Relaxed structures: PbSn0.5Ti0.5O3/LaAl0.5Y0.5O3 on SrTiO3(001)

Each layer is strained to the substrate's lattice, and an alloy is one ordered cell. In a superlattice, the layers' middles were held while the interfaces relaxed.

Bulk PbSn0.5Ti0.5O3, strained in its (001) plane, started from a⁻a⁻c⁺ tilts (PbSn0.5Ti0.5O3), relaxed in r2SCAN:
{"group": "P2_1/c", "cell": {"a": 5.524, "b": 5.524, "c": 9.893, "beta": 123.77}, "sites": [["O", "4e", 0.2064, 0.7058, 0.4881], ["O", "4e", 0.2827, 0.2181, 0.4882], ["O", "4e", 0.2851, 0.5032, 0.2546], ["Pb", "4e", 0.2553, 0.5099, 0.7502], ["Sn", "2c", 0, 0, 0.5], ["Ti", "2b", 0.5, 0, 0]]}

A superlattice of the two layers (6 Al, 11 La, 72 O, 13 Pb, 6 Sn, 7 Ti and 5 Y atoms), relaxed in r2SCAN:
120
Lattice="5.524 0 0 0 5.524 0 0.5981 -0.139 49.6042" pbc="T T T"
Ti 2.726 2.721 0.042
Al 0.059 5.494 0.026
O 4.199 1.338 0.309
O 4.221 4.13 0.303
O 0.387 0.011 1.921
La 5.531 2.707 1.926
O 2.461 2.814 2.025
La 2.844 5.426 1.963
O 3.828 1.204 3.73
O 4.385 3.777 3.711
Y 0.078 0.021 4.111
Al 2.901 2.764 4.135
O 1.874 4.305 4.449
O 1.367 1.745 4.498
O 3.391 2.661 6.084
La 2.834 0.175 6.162
La 0.239 2.947 6.235
O 5.198 5.414 6.341
O 1.235 1.522 7.912
O 1.693 4.464 7.896
Al 0.218 0 8.32
Y 2.98 2.762 8.32
O 4.267 1.06 8.745
O 4.724 4.002 8.729
O 0.759 0.105 10.269
La 0.196 2.58 10.371
La 3.11 5.342 10.43
O 2.547 2.867 10.532
O 4.106 1.24 12.072
O 4.563 3.822 12.056
Y 0.326 0 12.481
Al 3.088 2.762 12.481
O 1.614 1.702 12.905
O 2.071 4.284 12.89
O 3.63 2.657 14.429
La 3.067 0.182 14.532
La 0.457 2.944 14.59
O 5.418 5.419 14.692
O 1.446 1.525 16.228
O 1.906 4.471 16.212
Al 0.426 0.003 16.636
Y 3.194 2.767 16.617
O 4.934 4.005 17.042
O 4.473 1.062 17.054
O 0.955 0.105 18.573
La 0.396 2.585 18.694
La 3.302 5.358 18.734
O 2.762 2.856 18.8
O 4.307 1.273 20.367
O 4.734 3.814 20.401
Al 3.226 2.753 20.652
Y 0.521 -0.008 20.784
O 1.763 1.741 21.117
O 2.226 4.23 21.106
Pb 3.284 0.07 22.809
La 0.684 2.886 22.888
O 0.292 -0.063 22.975
O 3.738 2.73 22.992
O 1.762 1.654 24.725
O 2.17 4.269 24.68
Ti 3.446 2.755 24.863
Sn 0.591 0.015 25.003
O 4.948 3.872 25.112
O 4.485 1.204 25.173
Pb 0.674 2.763 27.024
O 3.138 2.836 26.989
O 0.796 5.436 27.057
Pb 3.357 5.445 27.056
O 4.998 1.516 28.972
O 4.558 4.363 29.014
Ti 0.618 -0.033 29.084
O 2.183 1.071 29.121
Sn 3.363 2.722 29.05
O 1.714 3.91 29.187
O 0.497 0.013 31.075
Pb 3.396 -0.029 31.111
Pb 0.575 2.7 31.122
O 3.459 2.654 31.149
O 1.782 1.593 33.148
O 2.243 4.284 33.085
Sn 0.598 -0.053 33.159
O 4.478 1.133 33.233
Ti 3.36 2.709 33.159
O 4.939 3.824 33.171
Pb 3.338 -0.089 35.219
Pb 0.621 2.723 35.211
O 3.28 2.769 35.175
O 0.679 5.388 35.255
O 5.005 1.501 37.197
Ti 0.598 -0.075 37.27
O 2.177 1.041 37.282
Sn 3.36 2.687 37.27
O 1.716 3.874 37.344
O 4.544 4.333 37.259
Pb 3.383 -0.061 39.322
O 0.518 -0.014 39.286
Pb 0.576 2.652 39.33
O 3.441 2.605 39.366
O 2.261 4.246 41.33
Sn 0.6 -0.096 41.428
O 1.777 1.562 41.388
Ti 3.364 2.658 41.396
O 4.947 3.769 41.437
O 4.47 1.084 41.483
Pb 0.642 2.715 43.489
O 3.245 2.711 43.474
O 0.776 5.306 43.526
Pb 3.292 5.377 43.499
O 5.051 1.442 45.524
O 4.569 4.273 45.544
Sn 3.387 2.614 45.568
O 2.214 0.961 45.688
O 1.741 3.801 45.721
Ti 0.594 5.386 45.699
Pb 0.593 2.601 47.655
O 3.587 2.607 47.682
Pb 3.381 5.348 47.661
O 6.003 5.388 47.67
O 2.01 3.985 49.541
O 2.03 1.205 49.556
